Relaxed structures from a DFT study of Au on Ni's site at the 1/2⟨110⟩ edge dislocation in Ni (Fm-3m)

They can include metastable forms and reference structures, such as a clean host or a free molecule. Learned potentials proposed many of the starting structures, and made any amorphous part.

The defect in the dipole's cell (AuNi743, net moment 477.4 μB), relaxed in RPBE with the first 500 atoms held:
744
Lattice="39.1815 0 0 0.065 24.6281 2.177 0 0 8.7077" pbc="T T T"
Ni 5.108 1.244 0.644
Ni 7.734 1.296 0.631
Ni 10.379 1.299 0.629
Ni 13.014 1.258 0.639
Ni 31.193 6.863 0.636
Ni 33.701 6.915 0.635
Ni 36.202 7.001 0.634
Ni 38.684 7.111 0.64
Ni 26.06 0.731 0.725
Ni 28.665 0.705 0.728
Ni 31.269 0.728 0.726
Ni 23.46 0.802 0.715
Ni 33.866 0.796 0.716
Ni 20.858 0.911 0.698
Ni 36.464 0.9 0.699
Ni 18.248 1.038 0.679
Ni 39.068 1.021 0.682
Ni 2.495 1.144 0.663
Ni 15.633 1.165 0.658
Ni 1.95 7.242 0.672
Ni 16.267 7.271 0.694
Ni 4.35 7.377 0.751
Ni 13.881 7.39 0.792
Ni 6.726 7.414 0.866
Ni 9.112 7.386 0.933
Ni 11.504 7.396 0.901
Ni 17.029 3.124 1.344
Ni 3.725 3.226 1.322
Ni 14.4 3.247 1.309
Ni 6.372 3.305 1.284
Ni 9.052 3.316 1.261
Ni 11.738 3.307 1.273
Ni 24.807 2.797 1.403
Ni 27.382 2.752 1.409
Ni 29.956 2.751 1.409
Ni 32.53 2.794 1.404
Ni 22.227 2.881 1.39
Ni 35.106 2.874 1.392
Ni 19.637 2.994 1.37
Ni 37.691 2.981 1.375
Ni 1.107 3.103 1.352
Ni 32.411 8.943 1.363
Ni 34.887 9.013 1.372
Ni 37.35 9.117 1.386
Ni 0.614 9.246 1.412
Ni 34.765 15.207 1.408
Ni 3.046 9.382 1.454
Ni 15.171 9.404 1.471
Ni 5.475 9.473 1.51
Ni 12.743 9.474 1.529
Ni 37.196 15.342 1.452
Ni 0.458 15.472 1.48
Ni 2.919 15.581 1.495
Ni 5.393 15.655 1.505
Ni 7.874 15.692 1.512
Ni 10.355 15.694 1.513
Ni 12.835 15.663 1.506
Ni 7.901 9.487 1.557
Ni 10.321 9.48 1.565
Ni 7.706 5.32 1.839
Ni 10.4 5.315 1.826
Ni 4.979 5.29 1.928
Ni 13.115 5.297 1.888
Ni 18.449 5.08 2.047
Ni 2.304 5.186 2.016
Ni 15.824 5.208 1.991
Ni 26.131 4.813 2.101
Ni 28.675 4.793 2.104
Ni 31.219 4.811 2.102
Ni 23.583 4.872 2.093
Ni 33.765 4.868 2.095
Ni 21.026 4.964 2.076
Ni 36.318 4.956 2.081
Ni 38.884 5.065 2.058
Ni 33.618 11.035 2.101
Ni 36.073 11.129 2.122
Ni 38.519 11.255 2.146
Ni 6.521 23.87 2.143
Ni 9.123 23.899 2.14
Ni 11.729 23.88 2.143
Ni 1.777 11.389 2.175
Ni 4.22 11.498 2.208
Ni 13.998 11.509 2.219
Ni 6.668 11.551 2.242
Ni 35.863 17.345 2.189
Ni 38.304 17.478 2.225
Ni 1.602 17.592 2.234
Ni 4.101 17.68 2.233
Ni 6.608 17.737 2.232
Ni 11.627 17.743 2.233
Ni 9.118 17.758 2.233
Ni 30.05 23.306 2.238
Ni 32.679 23.351 2.227
Ni 35.293 23.446 2.207
Ni 37.903 23.568 2.189
Ni 1.325 23.69 2.171
Ni 16.931 23.709 2.169
Ni 3.924 23.797 2.155
Ni 14.329 23.814 2.152
Ni 9.111 11.559 2.261
Ni 11.552 11.55 2.251
Ni 1.19 1.083 2.85
Ni 16.941 1.103 2.846
Ni 3.801 1.199 2.83
Ni 14.324 1.217 2.825
Ni 6.419 1.277 2.813
Ni 9.055 1.302 2.806
Ni 11.7 1.285 2.81
Ni 29.938 6.85 2.813
Ni 32.447 6.885 2.813
Ni 34.953 6.954 2.812
Ni 37.446 7.053 2.812
Ni 0.732 7.174 2.829
Ni 17.476 7.196 2.843
Ni 34.812 13.142 2.85
Ni 27.362 0.712 2.904
Ni 29.968 0.711 2.905
Ni 24.76 0.761 2.898
Ni 32.568 0.757 2.899
Ni 35.164 0.845 2.885
Ni 22.16 0.853 2.884
Ni 19.554 0.973 2.865
Ni 37.765 0.959 2.868
Ni 3.156 7.313 2.882
Ni 15.07 7.342 2.914
Ni 37.253 13.266 2.881
Ni 0.512 13.399 2.909
Ni 2.961 13.516 2.931
Ni 5.305 19.762 2.947
Ni 7.85 19.805 2.942
Ni 10.393 19.809 2.942
Ni 12.938 19.773 2.947
Ni 5.539 7.412 2.986
Ni 12.693 7.405 3.028
Ni 5.42 13.593 2.951
Ni 7.882 13.627 2.967
Ni 10.342 13.628 2.97
Ni 12.802 13.6 2.956
Ni 36.792 19.465 3.01
Ni 0.195 19.583 2.977
Ni 2.755 19.685 2.958
Ni 7.917 7.398 3.088
Ni 10.31 7.385 3.107
Ni 34.149 19.347 3.078
Ni 7.709 3.316 3.446
Ni 10.396 3.313 3.439
Ni 38.988 3.041 3.541
Ni 18.335 3.058 3.535
Ni 2.413 3.166 3.515
Ni 15.718 3.189 3.505
Ni 5.044 3.275 3.48
Ni 13.074 3.287 3.467
Ni 33.65 8.973 3.544
Ni 28.669 2.746 3.586
Ni 23.518 2.835 3.574
Ni 26.095 2.769 3.584
Ni 31.243 2.767 3.585
Ni 33.817 2.83 3.576
Ni 20.934 2.935 3.558
Ni 36.397 2.925 3.561
Ni 36.121 9.061 3.555
Ni 38.576 9.179 3.574
Ni 1.832 9.315 3.608
Ni 35.98 15.273 3.609
Ni 38.416 15.409 3.645
Ni 3.975 21.765 3.647
Ni 6.55 21.832 3.638
Ni 11.697 21.841 3.638
Ni 14.274 21.78 3.647
Ni 9.123 21.859 3.636
Ni 4.26 9.437 3.658
Ni 13.957 9.45 3.677
Ni 6.689 9.487 3.714
Ni 9.111 9.482 3.743
Ni 11.531 9.481 3.729
Ni 1.686 15.53 3.666
Ni 4.155 15.623 3.677
Ni 6.633 15.678 3.686
Ni 9.115 15.697 3.69
Ni 11.595 15.683 3.687
Ni 32.739 21.32 3.747
Ni 35.373 21.423 3.711
Ni 37.983 21.548 3.684
Ni 1.394 21.666 3.663
Ni 9.055 5.318 4.001
Ni 11.751 5.312 4.023
Ni 6.346 5.315 4.052
Ni 14.48 5.262 4.12
Ni 19.742 5.019 4.241
Ni 37.598 5.008 4.248
Ni 0.997 5.125 4.218
Ni 17.145 5.144 4.201
Ni 3.63 5.245 4.156
Ni 24.858 4.838 4.275
Ni 27.404 4.798 4.28
Ni 29.947 4.797 4.28
Ni 32.491 4.835 4.277
Ni 22.306 4.915 4.263
Ni 35.04 4.909 4.266
Ni 34.847 11.077 4.288
Ni 37.297 11.19 4.31
Ni 0.557 11.322 4.337
Ni 34.66 17.274 4.329
Ni 2.625 23.747 4.339
Ni 5.222 23.839 4.325
Ni 15.63 23.765 4.337
Ni 7.821 23.89 4.318
Ni 10.426 23.895 4.318
Ni 13.029 23.852 4.323
Ni 2.998 11.449 4.368
Ni 5.444 11.532 4.402
Ni 12.774 11.536 4.413
Ni 7.89 11.559 4.431
Ni 10.331 11.557 4.436
Ni 37.078 17.414 4.389
Ni 0.359 17.538 4.409
Ni 2.849 17.64 4.411
Ni 5.354 17.713 4.409
Ni 12.881 17.723 4.41
Ni 7.863 17.752 4.409
Ni 10.373 17.755 4.41
Ni 31.367 23.322 4.411
Ni 33.986 23.393 4.394
Ni 36.598 23.506 4.375
Ni 18.234 23.647 4.355
Ni 39.206 23.63 4.357
Ni 18.248 1.038 5.032
Ni 39.068 1.021 5.036
Ni 2.495 1.144 5.017
Ni 5.109 1.244 4.998
Ni 15.633 1.165 5.012
Ni 7.734 1.296 4.985
Ni 10.379 1.299 4.983
Ni 13.014 1.258 4.993
Ni 31.193 6.863 4.99
Ni 33.701 6.915 4.989
Ni 36.202 7.001 4.988
Ni 38.684 7.111 4.994
Ni 1.95 7.242 5.026
Ni 16.267 7.271 5.048
Ni 36.033 13.2 5.043
Ni 26.06 0.731 5.079
Ni 28.665 0.706 5.082
Ni 31.269 0.728 5.08
Ni 23.46 0.802 5.069
Ni 33.866 0.796 5.069
Ni 20.858 0.911 5.052
Ni 36.464 0.9 5.053
Ni 4.35 7.376 5.105
Ni 13.881 7.39 5.146
Ni 38.473 13.333 5.073
Ni 1.735 13.461 5.097
Ni 4.189 13.56 5.118
Ni 6.651 13.615 5.137
Ni 9.112 13.63 5.148
Ni 11.572 13.618 5.142
Ni 1.477 19.636 5.143
Ni 4.031 19.727 5.128
Ni 14.212 19.741 5.128
Ni 6.578 19.788 5.12
Ni 9.122 19.812 5.119
Ni 11.665 19.796 5.121
Ni 6.726 7.414 5.22
Ni 35.48 19.403 5.214
Ni 38.089 19.525 5.168
Ni 9.112 7.386 5.287
Ni 11.504 7.395 5.255
Ni 6.372 3.305 5.638
Ni 9.051 3.316 5.615
Ni 11.738 3.307 5.626
Ni 22.227 2.881 5.744
Ni 35.106 2.874 5.746
Ni 19.637 2.994 5.724
Ni 37.691 2.981 5.728
Ni 1.107 3.103 5.706
Ni 17.029 3.124 5.698
Ni 3.725 3.226 5.675
Ni 14.4 3.247 5.663
Ni 32.411 8.943 5.716
Ni 34.887 9.013 5.726
Ni 37.35 9.117 5.739
Ni 24.807 2.797 5.757
Ni 27.382 2.752 5.762
Ni 29.956 2.751 5.763
Ni 32.53 2.794 5.758
Ni 0.614 9.246 5.765
Ni 3.046 9.382 5.808
Ni 15.171 9.404 5.825
Ni 34.765 15.207 5.761
Ni 37.196 15.342 5.806
Ni 0.458 15.472 5.834
Ni 2.919 15.581 5.849
Ni 0.1 21.609 5.85
Ni 2.686 21.719 5.832
Ni 15.564 21.736 5.831
Ni 5.263 21.803 5.819
Ni 12.985 21.815 5.818
Ni 7.837 21.851 5.813
Ni 10.41 21.855 5.814
Ni 5.475 9.473 5.864
Ni 7.901 9.487 5.911
Ni 10.321 9.48 5.919
Ni 12.743 9.474 5.883
Ni 5.393 15.655 5.858
Ni 7.874 15.692 5.866
Ni 10.355 15.694 5.867
Ni 12.835 15.663 5.86
Ni 34.06 21.365 5.905
Ni 36.681 21.485 5.874
Ni 7.706 5.32 6.193
Ni 10.4 5.315 6.18
Ni 13.115 5.297 6.241
Ni 15.824 5.208 6.345
Ni 4.98 5.29 6.282
Ni 23.583 4.872 6.447
Ni 33.765 4.868 6.449
Ni 21.026 4.964 6.43
Ni 36.318 4.956 6.435
Ni 18.449 5.08 6.401
Ni 38.884 5.065 6.412
Ni 2.304 5.186 6.37
Ni 26.131 4.813 6.455
Ni 28.675 4.793 6.458
Ni 31.219 4.811 6.456
Ni 33.618 11.035 6.455
Ni 36.073 11.129 6.476
Ni 38.519 11.255 6.5
Ni 1.777 11.389 6.529
Ni 35.863 17.345 6.543
Ni 37.903 23.568 6.542
Ni 1.325 23.69 6.525
Ni 16.931 23.709 6.523
Ni 3.924 23.797 6.508
Ni 14.329 23.814 6.506
Ni 6.521 23.87 6.497
Ni 9.123 23.899 6.494
Ni 11.729 23.88 6.496
Ni 4.22 11.498 6.562
Ni 13.998 11.509 6.572
Ni 6.668 11.551 6.596
Ni 9.111 11.559 6.614
Ni 11.552 11.55 6.605
Ni 38.304 17.478 6.579
Ni 1.602 17.592 6.588
Ni 4.101 17.68 6.587
Ni 6.608 17.737 6.586
Ni 11.627 17.743 6.587
Ni 9.118 17.758 6.587
Ni 30.05 23.306 6.592
Ni 32.679 23.351 6.581
Ni 35.293 23.446 6.561
Ni 35.164 0.845 7.239
Ni 22.16 0.853 7.238
Ni 19.554 0.973 7.219
Ni 37.765 0.959 7.222
Ni 1.19 1.083 7.204
Ni 16.941 1.103 7.2
Ni 3.801 1.199 7.184
Ni 14.324 1.217 7.179
Ni 6.419 1.277 7.167
Ni 9.056 1.302 7.16
Ni 11.699 1.285 7.164
Ni 29.938 6.85 7.167
Ni 32.447 6.885 7.167
Ni 34.953 6.954 7.166
Ni 37.446 7.053 7.167
Ni 0.732 7.174 7.183
Ni 17.476 7.196 7.197
Ni 3.156 7.313 7.236
Ni 34.812 13.142 7.204
Ni 37.253 13.266 7.235
Ni 27.362 0.712 7.258
Ni 29.968 0.711 7.259
Ni 24.76 0.761 7.252
Ni 32.568 0.757 7.253
Ni 15.07 7.342 7.268
Ni 5.539 7.412 7.34
Ni 0.512 13.399 7.263
Ni 2.961 13.516 7.285
Ni 5.42 13.593 7.305
Ni 7.882 13.627 7.321
Ni 10.342 13.628 7.324
Ni 12.802 13.6 7.31
Ni 0.195 19.583 7.331
Ni 2.755 19.685 7.312
Ni 5.305 19.762 7.3
Ni 7.85 19.805 7.296
Ni 10.393 19.809 7.296
Ni 12.938 19.773 7.301
Ni 7.917 7.398 7.442
Ni 12.694 7.405 7.382
Ni 34.149 19.347 7.432
Ni 36.792 19.465 7.364
Ni 10.31 7.385 7.461
Ni 5.044 3.275 7.834
Ni 7.709 3.316 7.8
Ni 10.396 3.314 7.793
Ni 13.074 3.287 7.821
Ni 28.669 2.746 7.94
Ni 23.518 2.835 7.928
Ni 26.095 2.769 7.938
Ni 31.243 2.767 7.939
Ni 33.817 2.83 7.93
Ni 20.934 2.935 7.912
Ni 36.397 2.925 7.915
Ni 38.988 3.041 7.895
Ni 18.335 3.058 7.889
Ni 2.413 3.167 7.869
Ni 15.718 3.19 7.859
Ni 33.65 8.973 7.898
Ni 36.121 9.061 7.909
Ni 38.576 9.179 7.928
Ni 1.832 9.315 7.962
Ni 4.26 9.437 8.012
Ni 13.957 9.45 8.031
Ni 35.98 15.273 7.963
Ni 38.416 15.409 7.999
Ni 1.686 15.53 8.02
Ni 4.155 15.623 8.031
Ni 6.633 15.678 8.04
Ni 9.115 15.697 8.045
Ni 11.595 15.683 8.042
Ni 37.984 21.548 8.038
Ni 1.394 21.666 8.017
Ni 3.975 21.765 8.001
Ni 6.55 21.832 7.992
Ni 11.697 21.841 7.992
Ni 14.274 21.78 8.001
Ni 9.123 21.859 7.99
Ni 6.689 9.487 8.068
Ni 9.111 9.482 8.098
Ni 11.531 9.481 8.083
Ni 32.739 21.32 8.101
Ni 35.373 21.423 8.065
Ni 6.346 5.315 8.406
Ni 9.054 5.318 8.355
Ni 11.751 5.312 8.377
Ni 3.63 5.245 8.51
Ni 14.48 5.262 8.474
Ni 24.858 4.838 8.629
Ni 27.404 4.798 8.634
Ni 29.947 4.797 8.635
Ni 32.491 4.835 8.631
Ni 22.306 4.915 8.617
Ni 35.04 4.909 8.62
Ni 19.742 5.019 8.595
Ni 37.598 5.008 8.602
Ni 0.997 5.125 8.572
Ni 17.145 5.144 8.556
Ni 34.847 11.077 8.642
Ni 37.297 11.19 8.664
Ni 0.557 11.322 8.691
Ni 2.998 11.449 8.722
Ni 34.66 17.274 8.683
Ni 37.078 17.414 8.743
Ni 33.986 23.393 8.749
Ni 36.598 23.506 8.729
Ni 18.234 23.647 8.709
Ni 39.206 23.63 8.711
Ni 2.625 23.747 8.694
Ni 5.222 23.839 8.679
Ni 15.63 23.765 8.691
Ni 7.821 23.89 8.672
Ni 10.426 23.895 8.672
Ni 13.029 23.852 8.677
Ni 5.444 11.532 8.757
Ni 12.774 11.536 8.767
Ni 7.89 11.559 8.785
Ni 10.331 11.557 8.79
Ni 0.359 17.538 8.763
Ni 2.85 17.64 8.765
Ni 5.354 17.713 8.763
Ni 12.881 17.723 8.764
Ni 7.863 17.752 8.763
Ni 10.373 17.755 8.764
Ni 31.367 23.322 8.765
Ni 36.033 13.2 9.397
Ni 38.473 13.333 9.427
Ni 1.735 13.461 9.452
Ni 4.189 13.56 9.472
Ni 6.651 13.615 9.491
Ni 9.112 13.63 9.502
Ni 11.572 13.618 9.496
Ni 38.089 19.525 9.522
Ni 1.477 19.636 9.497
Ni 4.031 19.727 9.482
Ni 14.212 19.741 9.482
Ni 6.578 19.788 9.475
Ni 9.121 19.812 9.473
Ni 11.665 19.796 9.475
Ni 35.48 19.403 9.569
Ni 36.681 21.485 10.228
Ni 0.1 21.609 10.204
Ni 2.686 21.719 10.186
Ni 15.564 21.736 10.185
Ni 5.263 21.803 10.173
Ni 12.985 21.815 10.173
Ni 7.837 21.851 10.168
Ni 10.41 21.855 10.168
Ni 34.06 21.365 10.259
Ni 28.683 6.846 0.636
Ni 23.667 6.915 0.638
Ni 26.174 6.862 0.638
Ni 21.17 7.006 0.638
Ni 18.697 7.127 0.649
Ni 24.971 8.938 1.369
Ni 27.45 8.911 1.358
Ni 29.931 8.91 1.356
Ni 22.497 9.01 1.38
Ni 20.039 9.13 1.393
Ni 17.599 9.267 1.423
Ni 25.099 15.127 1.416
Ni 32.342 15.127 1.351
Ni 22.603 15.222 1.461
Ni 20.185 15.36 1.456
Ni 17.752 15.491 1.481
Ni 15.301 15.596 1.496
Ni 28.714 17.222 1.934
Ni 26.325 17.208 1.982
Ni 31.099 17.196 1.988
Ni 23.775 11.021 2.118
Ni 26.236 10.986 2.087
Ni 28.697 10.973 2.075
Ni 31.157 10.985 2.082
Ni 21.321 11.137 2.128
Ni 23.94 17.235 2.085
Ni 33.471 17.217 2.102
Ni 18.877 11.271 2.15
Ni 16.44 11.409 2.182
Ni 21.534 17.368 2.178
Ni 19.098 17.498 2.225
Ni 16.625 17.61 2.235
Ni 14.131 17.694 2.234
Ni 27.407 23.312 2.238
Ni 24.773 23.361 2.225
Ni 22.151 23.46 2.208
Ni 19.536 23.587 2.189
Ni 24.92 6.884 2.815
Ni 27.428 6.85 2.813
Ni 22.417 6.957 2.815
Ni 19.93 7.064 2.817
Ni 27.484 13.046 2.789
Ni 29.924 13.044 2.788
Ni 25.038 13.062 2.834
Ni 32.368 13.066 2.814
Ni 22.584 13.144 2.865
Ni 20.142 13.276 2.881
Ni 17.704 13.416 2.909
Ni 15.257 13.53 2.933
Ni 20.636 19.485 3.021
Ni 18.047 19.602 2.981
Ni 15.487 19.703 2.959
Ni 23.294 19.365 3.087
Ni 26.027 19.304 3.182
Ni 28.723 19.29 3.219
Ni 31.426 19.289 3.182
Ni 26.211 8.921 3.538
Ni 28.691 8.905 3.532
Ni 31.172 8.921 3.535
Ni 26.3 15.124 3.508
Ni 28.714 15.123 3.48
Ni 31.129 15.117 3.502
Ni 23.733 8.97 3.552
Ni 21.265 9.068 3.561
Ni 18.816 9.194 3.582
Ni 16.384 9.339 3.621
Ni 23.854 15.165 3.554
Ni 33.554 15.156 3.557
Ni 21.403 15.284 3.601
Ni 18.976 15.425 3.644
Ni 16.531 15.547 3.665
Ni 14.069 15.634 3.678
Ni 24.71 21.336 3.743
Ni 22.065 21.436 3.713
Ni 19.449 21.566 3.687
Ni 16.855 21.685 3.664
Ni 27.385 21.297 3.779
Ni 30.07 21.289 3.779
Ni 27.514 17.219 4.123
Ni 29.906 17.213 4.126
Ni 25.129 17.216 4.199
Ni 32.283 17.19 4.22
Ni 25.007 11.002 4.278
Ni 27.47 10.974 4.253
Ni 29.929 10.974 4.253
Ni 32.389 11.004 4.268
Ni 22.545 11.078 4.297
Ni 20.095 11.198 4.313
Ni 17.657 11.341 4.342
Ni 22.739 17.286 4.3
Ni 15.218 11.466 4.376
Ni 20.326 17.427 4.385
Ni 17.868 17.556 4.408
Ni 15.381 17.655 4.411
Ni 26.087 23.33 4.409
Ni 28.729 23.304 4.416
Ni 23.462 23.404 4.392
Ni 20.845 23.519 4.375
Ni 28.684 6.844 4.989
Ni 23.667 6.914 4.992
Ni 26.175 6.861 4.99
Ni 21.169 7.005 4.99
Ni 18.696 7.124 5.002
Ni 26.269 13.048 4.979
Ni 28.709 13.042 4.961
Ni 31.147 13.05 4.975
Ni 23.811 13.097 5.017
Ni 33.591 13.096 5.009
Ni 21.356 13.2 5.042
Ni 18.92 13.346 5.072
Ni 16.48 13.477 5.098
Ni 14.029 13.57 5.122
Ni 16.766 19.654 5.145
Ni 21.964 19.414 5.224
Ni 19.34 19.541 5.174
Ni 24.668 19.345 5.306
Ni 32.793 19.307 5.309
Ni 27.38 19.295 5.387
Ni 30.071 19.286 5.388
Ni 25.1 15.142 5.649
Ni 24.972 8.935 5.72
Ni 27.453 8.906 5.71
Ni 29.932 8.909 5.709
Ni 22.496 9.007 5.73
Ni 20.035 9.122 5.745
Ni 27.513 15.122 5.659
Ni 29.924 15.118 5.661
Ni 32.342 15.126 5.704
Ni 22.605 15.22 5.693
Ni 17.598 9.266 5.776
Ni 20.189 15.351 5.8
Ni 17.754 15.489 5.831
Ni 15.301 15.595 5.849
Ni 26.048 21.314 5.942
Ni 31.409 21.296 5.942
Ni 23.383 21.384 5.904
Ni 20.757 21.497 5.874
Ni 18.152 21.626 5.851
Ni 28.728 21.291 5.961
Ni 26.323 17.212 6.332
Ni 28.713 17.222 6.287
Ni 31.098 17.195 6.341
Ni 26.245 10.969 6.437
Ni 28.701 10.969 6.428
Ni 31.159 10.984 6.436
Ni 23.941 17.301 6.401
Ni 23.775 11.015 6.458
Ni 21.311 11.116 6.476
Ni 18.874 11.268 6.504
Ni 16.439 11.408 6.536
Ni 33.471 17.216 6.456
Ni 21.539 17.349 6.532
Ni 19.539 23.583 6.541
Ni 19.102 17.493 6.576
Ni 16.627 17.609 6.587
Ni 14.132 17.694 6.587
Ni 27.408 23.313 6.591
Ni 24.773 23.362 6.579
Ni 22.152 23.459 6.56
Ni 27.496 13.039 7.141
Ni 29.93 13.042 7.142
Ni 27.429 6.848 7.167
Ni 24.921 6.882 7.168
Ni 22.416 6.954 7.168
Ni 19.929 7.061 7.171
Ni 25.066 13.006 7.155
Ni 22.557 13.075 7.19
Ni 32.37 13.066 7.169
Ni 20.133 13.271 7.234
Ni 17.699 13.415 7.263
Ni 15.255 13.53 7.287
Ni 18.05 19.6 7.334
Ni 15.488 19.702 7.312
Ni 23.301 19.391 7.443
Ni 20.644 19.479 7.371
Ni 26.03 19.321 7.53
Ni 31.426 19.288 7.536
Ni 28.726 19.291 7.573
Ni 28.732 15.121 7.833
Ni 26.212 8.916 7.892
Ni 28.691 8.906 7.886
Ni 31.171 8.922 7.89
Ni 23.732 8.964 7.903
Ni 21.263 9.06 7.915
Ni 18.816 9.195 7.937
Ni 26.36 15.124 7.85
Ni 31.136 15.117 7.856
Au 23.847 15.165 7.909
Ni 33.557 15.156 7.911
Ni 16.384 9.34 7.976
Ni 21.336 15.292 7.97
Ni 18.955 15.427 7.998
Ni 16.524 15.547 8.019
Ni 14.066 15.634 8.032
Ni 19.451 21.564 8.038
Ni 16.856 21.684 8.017
Ni 24.712 21.344 8.103
Ni 27.389 21.3 8.134
Ni 30.071 21.29 8.133
Ni 22.062 21.445 8.067
Ni 27.526 17.22 8.475
Ni 29.913 17.214 8.48
Ni 25.007 10.988 8.629
Ni 27.467 10.975 8.609
Ni 29.927 10.975 8.608
Ni 32.388 11.004 8.622
Ni 32.286 17.19 8.574
Ni 25.154 17.284 8.568
Ni 22.544 11.059 8.651
Ni 20.098 11.201 8.669
Ni 17.659 11.342 8.697
Ni 15.219 11.466 8.731
Ni 20.313 17.434 8.74
Ni 22.724 17.363 8.689
Ni 23.461 23.407 8.747
Ni 20.843 23.522 8.729
Ni 17.862 17.557 8.762
Ni 15.379 17.656 8.765
Ni 26.089 23.331 8.764
Ni 28.73 23.305 8.771
Ni 28.705 13.044 9.316
Ni 26.262 13.052 9.333
Ni 31.146 13.05 9.33
Ni 23.809 13.038 9.408
Ni 33.591 13.096 9.363
Ni 21.364 13.208 9.4
Ni 18.924 13.349 9.427
Ni 16.481 13.478 9.453
Ni 14.03 13.57 9.476
Ni 19.335 19.547 9.528
Ni 16.765 19.655 9.499
Ni 21.944 19.446 9.585
Ni 24.649 19.346 9.68
Ni 27.374 19.293 9.74
Ni 30.07 19.287 9.742
Ni 32.792 19.307 9.663
Ni 27.51 15.124 10.021
Ni 29.923 15.119 10.017
Ni 20.749 21.509 10.233
Ni 18.15 21.628 10.205
Ni 26.047 21.312 10.297
Ni 28.727 21.29 10.314
Ni 31.409 21.296 10.296
Ni 23.379 21.388 10.262
